Relaxed structures from a DFT study of PH3 adsorbed on dried amorphous SiO2, with strained, exposed Si and 1.4 free OH per nm²

They can include metastable forms and reference structures, such as a clean host or a free molecule. Learned potentials proposed many of the starting structures, and made any amorphous part.

A slab (H11O58PSi29), relaxed in r2SCAN+rVV10 with the first 34 atoms held:
99
Lattice="12.0481 0 0 -0.1842 12.0409 0 0 0 27" pbc="T T F"
H 6.495 8.504 5
H 1.397 2.37 5.221
H 5.891 4.253 5.189
H 11.44 11.547 5.236
O 0.269 11.591 5.618
O 0.771 2.226 5.933
O 8.161 3.645 6.092
H 10.633 4.226 6.212
Si 6.606 3.958 6.436
Si 6.571 8.685 6.449
Si 0.771 0.764 6.654
O 7.192 10.182 6.744
H 2.94 4.14 6.884
Si 9.444 3.98 7.027
O 5.941 2.668 7.147
O 7.549 7.546 7.092
O 5.076 8.57 7.086
O 2.237 0.405 7.21
O 6.488 5.182 7.481
O 9.145 0.083 7.704
O 11.695 0.874 7.784
O 9.067 5.368 7.81
O 3.884 10.753 7.875
O 9.703 2.679 7.951
Si 7.654 6.183 7.968
Si 7.948 10.878 8
Si 3.326 0.06 8.346
Si 10.2 1.178 8.301
Si 4.285 9.267 8.312
O 8.806 9.659 8.647
O 2.967 8.441 8.835
O 6.863 11.426 9.101
O 5.329 9.28 9.562
O 2.308 11.819 9.685
Si 2.993 4.279 8.363
O 3.068 5.874 8.532
Si 5.356 2.495 8.63
O 4.486 1.14 8.655
O 4.356 3.692 9.016
O 1.765 3.613 9.214
O 7.38 6.417 9.546
O 6.669 2.603 9.561
Si 2.866 7.038 9.605
O 10.411 1.046 9.88
Si 9.158 9.514 10.248
O 1.416 6.793 10.292
O 10.636 10.069 10.568
O 9.193 3.198 10.69
O 4.104 7.117 10.663
Si 7.107 11.612 10.689
Si 7.714 2.533 10.769
Si 1.371 3.286 10.767
O 9.021 7.993 10.775
O 11.819 3.088 10.878
O 8.075 0.96 10.973
Si 10.473 2.208 11.006
Si 7.732 7.031 10.999
Si 5.044 8.425 10.952
O 8.06 10.377 11.08
Si 2.038 0.275 11.165
O 2.11 1.912 11.251
O 6.454 7.895 11.521
O 0.327 11.872 11.464
O 1.767 4.598 11.681
O 5.829 11.803 11.673
Si 1.204 6.138 11.764
Si 11.357 10.678 11.893
O 4.288 9.362 12.02
O 7.001 3.109 12.074
O 8.041 5.91 12.123
O 11.729 6.104 12.332
O 2.827 11.623 12.268
O 10.376 1.471 12.423
O 0.273 9.494 12.465
O 1.951 7.246 12.721
O 10.197 11.148 12.946
Si 3.606 10.419 13.035
Si 6.274 0.037 13.297
Si 9.382 0.486 13.36
Si 1.202 8.547 13.391
O 7.698 11.692 13.475
Si 7.366 2.74 13.614
Si 8.217 5.734 13.738
O 6.165 1.587 13.879
Si 11.381 6.346 13.923
O 2.457 9.536 13.877
O 4.846 11.142 13.89
O 8.7 1.933 14
O 9.78 6.085 14.097
O 7.632 4.257 14.217
O 0.053 7.788 14.34
H 6.441 6.845 14.508
O 7.398 6.862 14.567
H 11.752 4.389 14.896
O 0.099 5.263 14.867
P 10.352 0.009 15.455
H 11.754 0.098 15.456
H 9.982 10.707 15.815
H 10.027 0.686 16.646

A slab (H11O58PSi29), relaxed in r2SCAN+rVV10 with the first 34 atoms held:
99
Lattice="12.0481 0 0 -0.1842 12.0409 0 0 0 27" pbc="T T F"
H 6.495 8.504 5
H 1.397 2.37 5.221
H 5.891 4.253 5.189
H 11.44 11.547 5.236
O 0.269 11.591 5.618
O 0.771 2.226 5.933
O 8.161 3.645 6.092
H 10.633 4.226 6.212
Si 6.606 3.958 6.436
Si 6.571 8.685 6.449
Si 0.771 0.764 6.654
O 7.192 10.182 6.744
H 2.94 4.14 6.884
Si 9.444 3.98 7.027
O 5.941 2.668 7.147
O 7.549 7.546 7.092
O 5.076 8.57 7.086
O 2.237 0.405 7.21
O 6.488 5.182 7.481
O 9.145 0.083 7.704
O 11.695 0.874 7.784
O 9.067 5.368 7.81
O 3.884 10.753 7.875
O 9.703 2.679 7.951
Si 7.654 6.183 7.968
Si 7.948 10.878 8
Si 3.326 0.06 8.346
Si 10.2 1.178 8.301
Si 4.285 9.267 8.312
O 8.806 9.659 8.647
O 2.967 8.441 8.835
O 6.863 11.426 9.101
O 5.329 9.28 9.562
O 2.308 11.819 9.685
Si 2.993 4.28 8.363
O 3.069 5.874 8.534
Si 5.356 2.495 8.63
O 4.486 1.139 8.656
O 4.356 3.691 9.016
O 1.764 3.614 9.214
O 7.38 6.417 9.546
O 6.668 2.605 9.563
Si 2.867 7.038 9.606
O 10.412 1.046 9.88
Si 9.158 9.515 10.248
O 1.417 6.793 10.293
O 10.635 10.071 10.568
O 9.194 3.198 10.689
O 4.105 7.118 10.664
Si 7.108 11.612 10.689
Si 7.714 2.533 10.769
Si 1.371 3.287 10.768
O 9.022 7.994 10.775
O 11.82 3.088 10.88
O 8.076 0.96 10.971
Si 10.474 2.208 11.006
Si 7.734 7.031 10.999
Si 5.046 8.425 10.952
O 8.06 10.377 11.08
Si 2.039 0.276 11.165
O 2.111 1.913 11.251
O 6.455 7.894 11.522
O 0.328 11.874 11.464
O 1.768 4.599 11.683
O 5.83 11.805 11.674
Si 1.205 6.139 11.765
Si 11.358 10.679 11.893
O 4.29 9.363 12.021
O 7.004 3.108 12.075
O 8.046 5.909 12.12
O 11.729 6.106 12.332
O 2.827 11.624 12.268
O 10.374 1.471 12.423
O 0.275 9.495 12.463
O 1.952 7.247 12.722
O 10.2 11.15 12.948
Si 3.607 10.42 13.035
Si 6.275 0.039 13.298
Si 9.383 0.486 13.363
Si 1.203 8.548 13.39
O 7.699 11.693 13.474
Si 7.369 2.741 13.616
Si 8.219 5.736 13.736
O 6.167 1.588 13.881
Si 11.382 6.347 13.924
O 2.458 9.537 13.877
O 4.847 11.143 13.89
O 8.701 1.933 14.004
O 9.782 6.085 14.1
O 7.635 4.258 14.217
O 0.053 7.791 14.34
H 6.444 6.872 14.469
O 7.399 6.869 14.556
H 11.767 4.389 14.891
O 0.105 5.267 14.867
P 10.358 0.016 15.457
H 11.758 0.14 15.455
H 10.023 10.708 15.81
H 10.02 0.68 16.651

A slab (H11O58PSi29), relaxed in r2SCAN+rVV10 with the first 34 atoms held:
99
Lattice="12.0481 0 0 -0.1842 12.0409 0 0 0 27" pbc="T T F"
H 6.495 8.504 5
H 1.397 2.37 5.221
H 5.891 4.253 5.189
H 11.44 11.547 5.236
O 0.269 11.591 5.618
O 0.771 2.226 5.933
O 8.161 3.645 6.092
H 10.633 4.226 6.212
Si 6.606 3.958 6.436
Si 6.571 8.685 6.449
Si 0.771 0.764 6.654
O 7.192 10.182 6.744
H 2.94 4.14 6.884
Si 9.444 3.98 7.027
O 5.941 2.668 7.147
O 7.549 7.546 7.092
O 5.076 8.57 7.086
O 2.237 0.405 7.21
O 6.488 5.182 7.481
O 9.145 0.083 7.704
O 11.695 0.874 7.784
O 9.067 5.368 7.81
O 3.884 10.753 7.875
O 9.703 2.679 7.951
Si 7.654 6.183 7.968
Si 7.948 10.878 8
Si 3.326 0.06 8.346
Si 10.2 1.178 8.301
Si 4.285 9.267 8.312
O 8.806 9.659 8.647
O 2.967 8.441 8.835
O 6.863 11.426 9.101
O 5.329 9.28 9.562
O 2.308 11.819 9.685
Si 2.993 4.28 8.363
O 3.069 5.874 8.534
Si 5.356 2.495 8.63
O 4.486 1.139 8.656
O 4.356 3.691 9.016
O 1.765 3.614 9.214
O 7.38 6.418 9.545
O 6.668 2.605 9.562
Si 2.866 7.038 9.606
O 10.412 1.046 9.88
Si 9.158 9.515 10.248
O 1.417 6.794 10.293
O 10.635 10.072 10.568
O 9.194 3.199 10.689
O 4.104 7.119 10.664
Si 7.108 11.612 10.689
Si 7.714 2.534 10.769
Si 1.371 3.287 10.767
O 9.022 7.994 10.774
O 11.82 3.088 10.88
O 8.076 0.961 10.971
Si 10.473 2.209 11.006
Si 7.734 7.031 10.998
Si 5.046 8.425 10.952
O 8.06 10.377 11.081
Si 2.039 0.276 11.165
O 2.111 1.913 11.251
O 6.455 7.894 11.523
O 0.328 11.873 11.464
O 1.768 4.599 11.683
O 5.83 11.805 11.674
Si 1.205 6.139 11.766
Si 11.357 10.679 11.894
O 4.291 9.363 12.021
O 7.003 3.109 12.075
O 8.047 5.907 12.117
O 11.729 6.105 12.334
O 2.828 11.624 12.268
O 10.375 1.471 12.423
O 0.274 9.495 12.464
O 1.952 7.247 12.722
O 10.2 11.15 12.948
Si 3.608 10.42 13.036
Si 6.275 0.039 13.298
Si 9.383 0.487 13.363
Si 1.203 8.548 13.391
O 7.699 11.694 13.475
Si 7.368 2.742 13.615
Si 8.218 5.737 13.733
O 6.167 1.589 13.881
Si 11.381 6.348 13.925
O 2.458 9.537 13.877
O 4.847 11.144 13.89
O 8.701 1.935 14.002
O 9.78 6.086 14.1
O 7.635 4.26 14.216
O 0.053 7.791 14.34
H 6.444 6.892 14.439
O 7.396 6.873 14.548
H 11.76 4.391 14.895
O 0.101 5.267 14.87
P 10.357 0.017 15.458
H 11.756 0.14 15.459
H 10.017 10.71 15.813
H 10.019 0.684 16.651

A slab (H11O58PSi29), relaxed in r2SCAN+rVV10 with the first 34 atoms held:
99
Lattice="12.0481 0 0 -0.1842 12.0409 0 0 0 27" pbc="T T F"
H 6.495 8.504 5
H 1.397 2.37 5.221
H 5.891 4.253 5.189
H 11.44 11.547 5.236
O 0.269 11.591 5.618
O 0.771 2.226 5.933
O 8.161 3.645 6.092
H 10.633 4.226 6.212
Si 6.606 3.958 6.436
Si 6.571 8.685 6.449
Si 0.771 0.764 6.654
O 7.192 10.182 6.744
H 2.94 4.14 6.884
Si 9.444 3.98 7.027
O 5.941 2.668 7.147
O 7.549 7.546 7.092
O 5.076 8.57 7.086
O 2.237 0.405 7.21
O 6.488 5.182 7.481
O 9.145 0.083 7.704
O 11.695 0.874 7.784
O 9.067 5.368 7.81
O 3.884 10.753 7.875
O 9.703 2.679 7.951
Si 7.654 6.183 7.968
Si 7.948 10.878 8
Si 3.326 0.06 8.346
Si 10.2 1.178 8.301
Si 4.285 9.267 8.312
O 8.806 9.659 8.647
O 2.967 8.441 8.835
O 6.863 11.426 9.101
O 5.329 9.28 9.562
O 2.308 11.819 9.685
Si 2.987 4.295 8.356
O 3.077 5.887 8.522
Si 5.344 2.501 8.633
O 4.484 1.141 8.651
O 4.344 3.697 9.007
O 1.756 3.64 9.209
O 6.606 2.618 9.637
O 7.394 6.402 9.553
Si 2.865 7.04 9.606
O 10.456 1.073 9.87
O 1.411 6.79 10.278
Si 9.111 9.522 10.273
O 9.171 3.237 10.551
O 4.099 7.122 10.667
O 10.53 10.162 10.707
Si 7.067 11.616 10.684
Si 7.734 2.513 10.763
Si 1.376 3.325 10.767
O 9.016 7.994 10.784
O 8.116 0.931 10.897
Si 10.464 2.294 10.924
O 11.816 3.155 10.873
Si 7.74 7.006 11.015
Si 5.05 8.42 10.956
O 7.958 10.336 11.084
Si 2.026 0.293 11.158
O 2.096 1.933 11.233
O 6.457 7.874 11.524
O 0.304 11.922 11.484
O 5.784 11.913 11.639
O 1.786 4.625 11.685
Si 1.205 6.166 11.768
O 4.308 9.387 12.011
Si 11.333 10.759 11.992
O 8.072 5.898 12.149
O 7.195 2.988 12.181
O 10.236 1.586 12.339
O 11.738 6.11 12.343
O 2.814 11.636 12.257
O 0.232 9.569 12.542
O 1.935 7.312 12.688
Si 3.599 10.431 13.024
O 10.234 11.316 13.113
Si 9.31 0.513 13.198
Si 6.248 0.073 13.275
O 7.678 11.695 13.324
Si 1.188 8.583 13.415
Si 7.514 2.653 13.74
Si 8.266 5.685 13.769
H 0.907 1.193 13.852
Si 11.419 6.346 13.95
O 2.46 9.561 13.87
O 4.842 11.168 13.864
O 6.239 1.575 13.97
O 9.81 6.127 14.108
O 8.799 1.741 14.209
O 7.834 4.167 14.274
O 0.058 7.809 14.35
H 7.341 7.576 14.527
O 7.251 6.625 14.607
H 0.008 4.352 14.826
P 0.402 1.989 14.906
O 0.175 5.306 14.88
H 11.523 1.016 15.352
H 1.409 1.611 15.827
